Relaxed structures from a DFT study of CH3CO adsorbed on Ni/Si-terminated NiSi(111)

They can include metastable forms and reference structures, such as a clean host or a free molecule. Learned potentials proposed many of the starting structures, and made any amorphous part.

A slab (C2H3Ni42OSi48), relaxed in rev-vdW-DF2 with the first 51 atoms held:
96
Lattice="12.2077 0 0 -3.6401 9.4845 0 0 0 25" pbc="T T F"
Si 10.925 0.632 6
Si 5.643 3.794 6
Si 0.36 6.955 6
Ni 10.224 2.833 6.214
Ni 4.942 5.995 6.214
Ni -0.341 9.156 6.214
Si 5.426 0.475 6.349
Si 0.144 3.637 6.349
Si 7.069 6.798 6.349
Si 1.746 1.488 6.425
Si 8.671 4.65 6.425
Si 3.389 7.811 6.425
Ni 3.874 2.291 6.56
Ni -1.409 5.453 6.56
Ni 5.516 8.614 6.56
Si 8.455 1.331 6.774
Si 3.172 4.492 6.774
Si -2.11 7.654 6.774
Ni 6.365 2.25 7.511
Ni 1.083 5.412 7.511
Ni 8.008 8.573 7.511
Ni -0.119 1.743 7.78
Ni 6.806 4.905 7.78
Ni 1.523 8.066 7.78
Si 9.998 2.662 8.517
Si 4.716 5.824 8.517
Si -0.567 8.985 8.517
Ni 2.372 1.702 8.731
Ni 9.297 4.863 8.731
Ni 4.015 8.025 8.731
Si 6.102 0.357 8.942
Si 4.499 2.505 8.866
Si 0.82 3.518 8.942
Si -0.783 5.667 8.866
Si 7.745 6.68 8.942
Si 6.142 8.828 8.866
Ni 8.229 1.16 9.077
Ni 2.947 4.321 9.077
Ni -2.336 7.483 9.077
Si 0.603 0.2 9.291
Si 7.528 3.361 9.291
Si 2.246 6.522 9.291
Ni 10.721 1.119 10.028
Ni 5.438 4.28 10.028
Ni 0.156 7.441 10.028
Ni 4.236 0.612 10.296
Ni -1.046 3.773 10.296
Ni 5.879 6.934 10.296
Si 2.147 1.531 11.033
Si 9.072 4.692 11.033
Si 3.789 7.854 11.033
Ni 6.731 0.58 11.246
Ni 1.436 3.704 11.236
Ni 8.36 6.876 11.222
Si 8.87 1.347 11.42
Si 3.574 4.49 11.418
Si -1.722 7.63 11.422
Si 5.172 2.374 11.488
Si -0.117 5.518 11.503
Si 6.824 8.686 11.486
Ni 0.395 0.002 11.583
Ni 7.299 3.166 11.592
Ni 2.032 6.318 11.581
Si 1.38 8.547 11.707
Si -0.345 2.227 11.789
Si 6.623 5.391 11.796
Ni 4.505 6.277 12.531
Ni -0.768 9.405 12.454
Ni 9.738 3.146 12.562
Ni 3.271 2.576 12.845
Ni 4.942 8.931 12.848
Ni -1.985 5.809 12.917
Si 1.243 3.386 13.637
Si 6.552 0.255 13.664
Ni 0.455 5.639 13.74
Si 8.213 6.626 13.652
Ni 7.407 8.863 13.706
Ni 5.661 2.434 13.768
Ni 1.299 8.061 13.826
Si 0.956 0.255 13.942
Si 9.466 1.222 14.049
Ni -0.579 1.909 13.98
Si 7.808 3.155 13.955
Si 4.24 4.345 14.014
Ni 6.43 5.001 13.98
Si 2.61 6.198 13.958
Si -0.924 7.558 14.047
Si 4.086 0.797 14.196
Si 5.877 7.229 14.206
Si -1.115 4.094 14.252
C -1.55 8.963 15.333
O 3.219 0.352 15.586
H 9.148 7.932 16.479
C -2.188 8.581 16.648
H -2.521 9.48 17.19
H -1.463 8.043 17.281

A slab (C2H3Ni42OSi48), relaxed in rev-vdW-DF2 with the first 51 atoms held:
96
Lattice="12.2077 0 0 -3.6401 9.4845 0 0 0 25" pbc="T T F"
Si 10.925 0.632 6
Si 5.643 3.794 6
Si 0.36 6.955 6
Ni 10.224 2.833 6.214
Ni 4.942 5.995 6.214
Ni -0.341 9.156 6.214
Si 5.426 0.475 6.349
Si 0.144 3.637 6.349
Si 7.069 6.798 6.349
Si 1.746 1.488 6.425
Si 8.671 4.65 6.425
Si 3.389 7.811 6.425
Ni 3.874 2.291 6.56
Ni -1.409 5.453 6.56
Ni 5.516 8.614 6.56
Si 8.455 1.331 6.774
Si 3.172 4.492 6.774
Si -2.11 7.654 6.774
Ni 6.365 2.25 7.511
Ni 1.083 5.412 7.511
Ni 8.008 8.573 7.511
Ni -0.119 1.743 7.78
Ni 6.806 4.905 7.78
Ni 1.523 8.066 7.78
Si 9.998 2.662 8.517
Si 4.716 5.824 8.517
Si -0.567 8.985 8.517
Ni 2.372 1.702 8.731
Ni 9.297 4.863 8.731
Ni 4.015 8.025 8.731
Si 6.102 0.357 8.942
Si 4.499 2.505 8.866
Si 0.82 3.518 8.942
Si -0.783 5.667 8.866
Si 7.745 6.68 8.942
Si 6.142 8.828 8.866
Ni 8.229 1.16 9.077
Ni 2.947 4.321 9.077
Ni -2.336 7.483 9.077
Si 0.603 0.2 9.291
Si 7.528 3.361 9.291
Si 2.246 6.522 9.291
Ni 10.721 1.119 10.028
Ni 5.438 4.28 10.028
Ni 0.156 7.441 10.028
Ni 4.236 0.612 10.296
Ni -1.046 3.773 10.296
Ni 5.879 6.934 10.296
Si 2.147 1.531 11.033
Si 9.072 4.692 11.033
Si 3.789 7.854 11.033
Ni 6.741 0.563 11.21
Ni 1.438 3.7 11.225
Si 8.866 1.351 11.404
Si 3.574 4.49 11.407
Ni 8.335 6.882 11.354
Si -1.727 7.667 11.397
Si 5.168 2.361 11.501
Si -0.092 5.525 11.461
Si 6.813 8.697 11.503
Ni 7.303 3.167 11.579
Ni 2.024 6.33 11.575
Ni -3.255 9.476 11.585
Si -0.344 2.224 11.798
Si 6.574 5.365 11.791
Si 1.359 8.559 11.778
Ni 4.463 6.291 12.514
Ni -0.783 9.464 12.543
Ni 9.753 3.132 12.558
Ni -1.974 5.745 12.807
Ni 3.273 2.622 12.865
Ni 4.932 8.955 12.853
Si 6.541 0.319 13.61
Si 1.248 3.475 13.623
Ni 5.693 2.547 13.735
Ni 0.44 5.687 13.719
Si 0.967 0.342 13.844
Si 8.276 6.326 13.847
Ni 7.366 8.848 13.795
Si -0.986 7.505 13.877
Si 9.468 1.247 14.046
Ni -0.567 1.945 14.018
Si 7.828 3.208 13.957
Ni 6.395 5.028 14.003
Si 2.572 6.364 13.955
Ni 1.156 8.204 13.972
Si 4.182 4.423 14.052
Si 5.78 7.218 14.153
Si 4.188 0.918 14.273
Si -1.13 4.126 14.275
O -2.253 8.341 14.888
C 8.567 7.781 15.021
C 8.227 7.787 16.488
H 7.258 7.296 16.658
H 8.164 8.814 16.884
H 9.001 7.244 17.059

A slab (C2H3Ni42OSi48), relaxed in rev-vdW-DF2 with the first 51 atoms held:
96
Lattice="12.2077 0 0 -3.6401 9.4845 0 0 0 25" pbc="T T F"
Si 10.925 0.632 6
Si 5.643 3.794 6
Si 0.36 6.955 6
Ni 10.224 2.833 6.214
Ni 4.942 5.995 6.214
Ni -0.341 9.156 6.214
Si 5.426 0.475 6.349
Si 0.144 3.637 6.349
Si 7.069 6.798 6.349
Si 1.746 1.488 6.425
Si 8.671 4.65 6.425
Si 3.389 7.811 6.425
Ni 3.874 2.291 6.56
Ni -1.409 5.453 6.56
Ni 5.516 8.614 6.56
Si 8.455 1.331 6.774
Si 3.172 4.492 6.774
Si -2.11 7.654 6.774
Ni 6.365 2.25 7.511
Ni 1.083 5.412 7.511
Ni 8.008 8.573 7.511
Ni -0.119 1.743 7.78
Ni 6.806 4.905 7.78
Ni 1.523 8.066 7.78
Si 9.998 2.662 8.517
Si 4.716 5.824 8.517
Si -0.567 8.985 8.517
Ni 2.372 1.702 8.731
Ni 9.297 4.863 8.731
Ni 4.015 8.025 8.731
Si 6.102 0.357 8.942
Si 4.499 2.505 8.866
Si 0.82 3.518 8.942
Si -0.783 5.667 8.866
Si 7.745 6.68 8.942
Si 6.142 8.828 8.866
Ni 8.229 1.16 9.077
Ni 2.947 4.321 9.077
Ni -2.336 7.483 9.077
Si 0.603 0.2 9.291
Si 7.528 3.361 9.291
Si 2.246 6.522 9.291
Ni 10.721 1.119 10.028
Ni 5.438 4.28 10.028
Ni 0.156 7.441 10.028
Ni 4.236 0.612 10.296
Ni -1.046 3.773 10.296
Ni 5.879 6.934 10.296
Si 2.147 1.531 11.033
Si 9.072 4.692 11.033
Si 3.789 7.854 11.033
Ni 6.721 0.544 11.236
Ni 1.427 3.721 11.231
Ni 8.372 6.902 11.225
Si 8.86 1.329 11.426
Si 3.546 4.468 11.393
Si -1.7 7.666 11.419
Si 5.171 2.358 11.479
Si -0.091 5.531 11.513
Si 6.804 8.687 11.524
Ni 7.318 3.162 11.583
Ni 2.05 6.339 11.591
Ni -3.275 9.483 11.584
Si 6.675 5.392 11.714
Si -0.303 2.226 11.799
Si 1.273 8.554 11.786
Ni 4.516 6.214 12.444
Ni 9.791 3.124 12.544
Ni -0.855 9.468 12.571
Ni 3.304 2.637 12.893
Ni -1.985 5.777 12.857
Ni 4.882 8.875 12.87
Si 6.503 0.237 13.612
Si 8.168 6.614 13.642
Ni 5.756 2.47 13.709
Si 1.304 3.441 13.664
Ni 0.581 5.736 13.718
Ni 6.582 4.936 13.85
Ni 7.252 8.755 13.814
Si 2.765 6.914 13.919
Si 9.504 1.197 14.012
Ni -0.512 1.862 13.985
Si 7.895 3.074 13.968
Si 4.399 4.331 13.998
Ni 1.008 8.282 13.978
Si -2.804 9.48 13.954
Si -1.121 7.539 14.061
Si -0.999 4.116 14.179
Si 4.145 0.966 14.256
Si 5.59 7.086 14.31
O 3.899 5.073 15.448
C 3.981 6.504 15.414
H 3.786 8.181 16.749
C 3.733 7.082 16.781
H 2.737 6.79 17.151
H 4.489 6.715 17.494

A slab (C2H3Ni42OSi48), relaxed in rev-vdW-DF2 with the first 51 atoms held:
96
Lattice="12.2077 0 0 -3.6401 9.4845 0 0 0 25" pbc="T T F"
Si 10.925 0.632 6
Si 5.643 3.794 6
Si 0.36 6.955 6
Ni 10.224 2.833 6.214
Ni 4.942 5.995 6.214
Ni -0.341 9.156 6.214
Si 5.426 0.475 6.349
Si 0.144 3.637 6.349
Si 7.069 6.798 6.349
Si 1.746 1.488 6.425
Si 8.671 4.65 6.425
Si 3.389 7.811 6.425
Ni 3.874 2.291 6.56
Ni -1.409 5.453 6.56
Ni 5.516 8.614 6.56
Si 8.455 1.331 6.774
Si 3.172 4.492 6.774
Si -2.11 7.654 6.774
Ni 6.365 2.25 7.511
Ni 1.083 5.412 7.511
Ni 8.008 8.573 7.511
Ni -0.119 1.743 7.78
Ni 6.806 4.905 7.78
Ni 1.523 8.066 7.78
Si 9.998 2.662 8.517
Si 4.716 5.824 8.517
Si -0.567 8.985 8.517
Ni 2.372 1.702 8.731
Ni 9.297 4.863 8.731
Ni 4.015 8.025 8.731
Si 6.102 0.357 8.942
Si 4.499 2.505 8.866
Si 0.82 3.518 8.942
Si -0.783 5.667 8.866
Si 7.745 6.68 8.942
Si 6.142 8.828 8.866
Ni 8.229 1.16 9.077
Ni 2.947 4.321 9.077
Ni -2.336 7.483 9.077
Si 0.603 0.2 9.291
Si 7.528 3.361 9.291
Si 2.246 6.522 9.291
Ni 10.721 1.119 10.028
Ni 5.438 4.28 10.028
Ni 0.156 7.441 10.028
Ni 4.236 0.612 10.296
Ni -1.046 3.773 10.296
Ni 5.879 6.934 10.296
Si 2.147 1.531 11.033
Si 9.072 4.692 11.033
Si 3.789 7.854 11.033
Ni 1.452 3.72 11.214
Ni 8.36 6.887 11.238
Ni 6.712 0.571 11.276
Si 8.859 1.329 11.419
Si 3.584 4.518 11.409
Si -1.717 7.645 11.402
Si 5.173 2.385 11.463
Si -0.105 5.525 11.476
Si 6.829 8.689 11.505
Ni 0.397 0.023 11.593
Ni 7.304 3.165 11.586
Ni 2.027 6.327 11.575
Si -0.318 2.235 11.784
Si 6.612 5.388 11.792
Si 1.351 8.542 11.758
Ni 9.758 3.124 12.534
Ni -0.81 9.424 12.534
Ni 4.5 6.302 12.551
Ni 3.283 2.62 12.808
Ni -1.988 5.74 12.838
Ni 4.952 8.928 12.878
Si 1.281 3.445 13.606
Si 8.223 6.59 13.641
Si 6.531 0.24 13.69
Ni 5.697 2.466 13.718
Ni 0.457 5.658 13.704
Ni 7.435 8.844 13.744
Si 7.845 3.162 13.938
Si 2.591 6.33 13.933
Ni 1.158 8.146 13.924
Ni -0.512 1.867 13.963
Si 4.229 4.377 14.012
Ni 6.436 4.999 13.98
Si -1.04 7.494 13.979
Si 1.025 0.079 14.052
Si 9.509 1.227 14.052
Si 4.091 0.908 14.178
Si -1.083 4.051 14.229
Si 5.887 7.225 14.233
C 1.922 0.469 15.667
O 3.176 0.868 15.692
H -3.37 9.411 16.928
C 1.289 0.327 17.009
H 1.245 1.313 17.502
H -1.737 9.156 17.647
